Relaxed point defects in CsVO3 (Pbcm)

Each is one defect in a periodic cell, named by the atoms that it adds and removes. Nearby atoms may have rearranged, and its site needn't be the most stable one. Unless it was free, the lattice is the bulk crystal's, which may come from another functional.

V in place of one O atom (Cs16O47V17, charge -1), loosely relaxed in r2SCAN:
80
Lattice="0 0 11.5655 0 12.2971 0 -10.9196 0 5.7828" pbc="T T T"
V -2.493 4.011 1.447
Cs -0.668 7.299 1.426
O -2.118 11.745 1.425
O -0.851 4.266 1.453
O -2.985 3.053 2.9
O -2.503 9.299 2.857
Cs -6.025 11.124 4.195
O -3.33 0.615 4.331
O -0.868 1.802 4.335
O -6.263 2.002 4.313
V -2.509 2.048 4.34
V -7.924 2.164 4.288
O -2.207 6.873 4.3
O -4.651 8.076 4.291
V -2.999 8.33 4.302
Cs -0.357 11.073 4.304
Cs -4.98 4.979 4.39
V -8.55 8.103 4.616
O -7.948 6.664 5.49
O -8.507 3.124 5.676
O -8.029 9.457 5.719
O -2.99 3.048 5.779
O -2.536 9.277 5.771
Cs -10.557 1.299 7.214
Cs -5.107 1.303 7.226
V -7.93 3.872 7.236
V -2.46 3.982 7.231
O -0.814 4.183 7.226
O -3.217 5.459 7.228
V -7.824 5.945 7.219
Cs -0.555 7.263 7.207
Cs -5.316 7.896 7.2
V -8.466 10.388 7.208
V -2.849 10.358 7.204
O -10.103 10.663 7.199
O -4.459 10.778 7.207
O -1.855 11.681 7.205
O -7.628 11.819 7.216
O -6.347 4.78 7.25
O -2.534 9.269 8.632
O -2.986 3.052 8.687
O -8.041 9.47 8.713
O -8.544 3.124 8.78
O -8.017 6.676 8.92
V -8.581 8.128 9.813
O -10.226 8.065 9.858
O -3.345 0.614 10.116
O -0.868 1.777 10.108
O -6.28 2.022 10.132
V -2.507 2.037 10.116
Cs -10.668 4.826 10.139
Cs -4.965 4.972 10.072
O -2.196 6.874 10.117
O -4.643 8.067 10.113
V -2.992 8.329 10.106
Cs -0.343 11.051 10.107
V -7.941 2.175 10.167
Cs -6.032 11.137 10.227
O -8.671 0.688 10.26
O -8.011 8.577 11.464
O -2.503 9.304 11.547
O -2.967 3.036 11.565
O -8.455 3.187 11.592
Cs -10.221 1.01 13.006
Cs -5.053 1.293 13.005
V -7.964 4.166 13.015
O -6.323 4.438 13.012
O -3.282 5.469 12.997
O -8.781 5.608 13.045
Cs -5.59 7.42 12.991
V -8.429 9.556 12.997
O -10.049 9.929 13.006
V -2.952 10.318 12.987
O -4.585 10.597 12.989
O -7.543 10.961 12.983
O -8.443 3.159 14.422
O -7.998 8.603 14.53
O -8.662 0.679 15.774
Cs -10.651 4.819 15.872
O -10.193 8.04 16.146
